Relaxed crystal structures

Ni3CdGe2 (P6/mmm), relaxed in r2SCAN:
{"group": "P6/mmm", "cell": {"a": 5.208, "c": 3.738}, "sites": [["Ni", "3f", 0.5, 0, 0], ["Cd", "1a", 0, 0, 0], ["Ge", "2d", "1/3", "2/3", 0.5]]}

Co3ZnGa2 (P6/mmm), relaxed in r2SCAN:
{"group": "P6/mmm", "cell": {"a": 4.894, "c": 4.112}, "sites": [["Co", "3f", 0.5, 0, 0], ["Zn", "1a", 0, 0, 0], ["Ga", "2d", "1/3", "2/3", 0.5]]}
